Relaxed point defects in TaAgAu2Te4 (P-42c)

Each is one defect in a periodic cell, named by the atoms that it adds and removes. Nearby atoms may have rearranged, and its site needn't be the most stable one. Unless it was free, the lattice is the bulk crystal's, which may come from another functional.

One interstitial H atom (Ag8Au16HTa8Te32, charge +1), loosely relaxed in r2SCAN+rVV10:
65
Lattice="-12.5738 0 0 0 -12.5738 0 -6.2869 -6.2869 12.3597" pbc="T T T"
Au -12.539 -12.496 0.006
Te -7.859 -11.032 1.495
Te -11 -7.853 1.47
Te -4.771 -7.9 1.49
Te -1.61 -4.764 1.5
Te -7.816 -4.661 1.525
Te -11.052 -1.67 1.464
Te -4.658 -1.544 1.53
Te -1.372 -10.881 1.68
Ag -9.376 -12.734 2.97
Ag -9.435 -6.241 3.036
Au -12.624 -3.211 3.048
Ta -12.536 -12.707 3.105
Ta -6.262 -12.571 3.076
Ag -3.116 -12.465 3.096
Au -6.347 -9.433 3.07
Ag -3.178 -6.353 3.055
Ta -12.59 -6.308 3.061
Ta -6.297 -6.302 3.072
Au -6.189 -3.15 3.09
Au -12.297 -9.463 3.318
H -11.26 -8.913 4.363
Te -14.208 -14.221 4.589
Te -7.797 -14.192 4.637
Te -4.746 -10.944 4.645
Te -14.168 -7.896 4.633
Te -7.902 -7.861 4.619
Te -11.04 -4.724 4.628
Te -10.881 -11.298 4.748
Te -4.703 -4.766 4.658
Au -12.675 -12.707 6.199
Au -6.305 -12.535 6.169
Au -12.613 -6.294 6.164
Au -6.319 -6.32 6.173
Te -11.009 -14.189 7.723
Te -4.73 -14.137 7.678
Te -14.192 -11.053 7.687
Te -7.883 -10.988 7.718
Te -10.999 -7.857 7.68
Te -4.75 -7.881 7.725
Te -14.193 -4.743 7.701
Te -7.891 -4.738 7.693
Ag -6.309 -15.723 9.232
Au -9.456 -12.57 9.242
Ag -12.596 -9.45 9.21
Ta -12.591 -6.308 9.249
Ag -12.622 -15.744 9.275
Au -15.745 -12.605 9.268
Ta -12.594 -12.599 9.265
Ta -6.307 -12.587 9.252
Ag -6.332 -9.423 9.334
Au -15.737 -6.322 9.265
Au -9.446 -6.299 9.261
Ta -6.302 -6.28 9.273
Te -17.261 -17.265 10.793
Te -11.015 -17.312 10.809
Te -7.912 -14.166 10.788
Te -14.181 -14.15 10.833
Te -17.294 -11.032 10.828
Te -11.014 -11.005 10.796
Te -14.161 -7.887 10.806
Te -7.885 -7.801 10.882
Au -12.595 -12.557 12.336
Au -6.335 -12.607 12.311
Au -12.572 -6.333 12.338

One interstitial H atom (Ag8Au16HTa8Te32, charge -1), loosely relaxed in r2SCAN+rVV10:
65
Lattice="-12.5738 0 0 0 -12.5738 0 -6.2869 -6.2869 12.3597" pbc="T T T"
Au -0.032 -6.261 0.021
Au -6.233 -0.022 0.006
Te -10.934 -1.683 1.449
Te -7.799 -10.991 1.528
Te -1.599 -10.997 1.538
Te -11.046 -7.89 1.539
Te -4.722 -7.849 1.508
Te -7.869 -4.691 1.532
Te -1.509 -4.617 1.587
Te -4.637 -1.562 1.56
H -11.267 -11.428 1.989
Ta -12.349 -12.419 2.94
Ag -3.142 -6.24 3.04
Ag -9.382 -12.564 3.11
Ta -6.242 -12.58 3.088
Au -6.229 -9.438 3.112
Ta -12.602 -6.296 3.091
Ag -9.472 -6.271 3.094
Ta -6.298 -6.288 3.075
Au -6.266 -3.123 3.054
Ag -2.872 -12.721 3.227
Au -12.633 -9.385 3.198
Au -12.697 -2.664 3.166
Te -4.631 -11.027 4.615
Te -7.866 -7.88 4.62
Te -4.733 -4.701 4.633
Te -11.089 -4.622 4.563
Te -7.825 -14.16 4.652
Te -14.216 -7.832 4.681
Te -10.958 -10.907 4.765
Te -14.448 -14.506 5.002
Au -12.737 -12.621 5.754
Au -12.598 -6.212 6.147
Au -6.243 -12.554 6.16
Au -6.313 -6.283 6.162
Te -11.093 -14.067 7.621
Te -14.131 -11.054 7.649
Te -4.712 -14.146 7.731
Te -7.88 -11.031 7.684
Te -11.03 -7.828 7.661
Te -4.715 -7.849 7.694
Te -14.185 -4.707 7.733
Te -7.883 -4.705 7.693
Au -9.48 -12.596 9.231
Ag -12.593 -9.436 9.229
Ag -6.297 -9.444 9.236
Au -9.458 -6.278 9.229
Ta -6.319 -6.301 9.249
Ag -12.567 -15.689 9.253
Ag -6.309 -15.721 9.297
Au -15.708 -12.554 9.263
Ta -12.593 -12.566 9.272
Ta -6.306 -12.579 9.272
Au -15.728 -6.305 9.292
Ta -12.585 -6.286 9.269
Te -17.327 -17.336 10.844
Te -10.99 -17.277 10.809
Te -14.176 -14.145 10.837
Te -7.905 -14.122 10.834
Te -17.294 -11.003 10.824
Te -10.991 -10.985 10.814
Te -14.141 -7.866 10.842
Te -7.933 -7.897 10.772
Au -12.592 -12.546 12.341
Au -6.368 -6.406 12.324

One interstitial H atom (Ag8Au16HTa8Te32, atomic moments summing to 0.7 μB), loosely relaxed in r2SCAN+rVV10:
65
Lattice="-12.5738 0 0 0 -12.5738 0 -6.2869 -6.2869 12.3597" pbc="T T T"
Au -0.011 -6.291 -0.001
Te -7.842 -10.97 1.523
Te -1.581 -10.985 1.533
Te -11.039 -7.895 1.543
Te -4.723 -7.842 1.509
Te -7.866 -4.693 1.519
Te -1.548 -4.679 1.531
Te -10.992 -1.671 1.502
Te -4.709 -1.559 1.522
H -11.344 -11.537 2.052
Ta -12.467 -12.509 3.033
Ta -6.279 -12.561 3.075
Ag -3.076 -12.61 3.118
Ag -9.437 -12.543 3.083
Au -6.264 -9.415 3.088
Ta -12.587 -6.283 3.085
Ag -9.445 -6.287 3.074
Ta -6.292 -6.272 3.073
Ag -3.156 -6.25 3.068
Au -6.294 -3.124 3.066
Au -12.626 -3.037 3.129
Au -12.616 -9.401 3.173
Te -7.857 -14.142 4.628
Te -4.701 -10.996 4.629
Te -7.854 -7.861 4.629
Te -11.029 -4.687 4.619
Te -4.734 -4.678 4.636
Te -14.244 -14.254 4.731
Te -14.189 -7.829 4.663
Te -11.002 -10.953 4.758
Au -12.658 -12.608 6.074
Au -6.278 -12.574 6.163
Au -6.292 -6.273 6.163
Au -12.599 -6.248 6.168
Te -11.017 -14.11 7.671
Te -4.703 -14.147 7.7
Te -14.16 -11.014 7.69
Te -7.86 -11.012 7.696
Te -11.01 -7.829 7.681
Te -4.706 -7.839 7.698
Te -14.174 -4.699 7.713
Te -7.87 -4.716 7.705
Au -9.444 -12.569 9.25
Ag -12.584 -9.418 9.243
Ag -12.57 -15.699 9.255
Ag -6.281 -15.723 9.275
Au -15.725 -12.569 9.263
Ta -12.571 -12.558 9.25
Ta -6.285 -12.576 9.258
Ag -6.276 -9.434 9.255
Au -15.725 -6.277 9.276
Ta -12.577 -6.27 9.259
Au -9.448 -6.278 9.252
Ta -6.301 -6.296 9.261
Te -10.99 -17.276 10.814
Te -14.15 -14.124 10.817
Te -7.878 -14.133 10.811
Te -17.281 -11.013 10.826
Te -10.989 -10.984 10.805
Te -7.908 -7.882 10.788
Te -14.149 -7.841 10.821
Te -17.308 -17.324 10.852
Au -12.568 -18.84 12.349
Au -12.578 -12.538 12.338
Au -6.346 -6.363 12.334
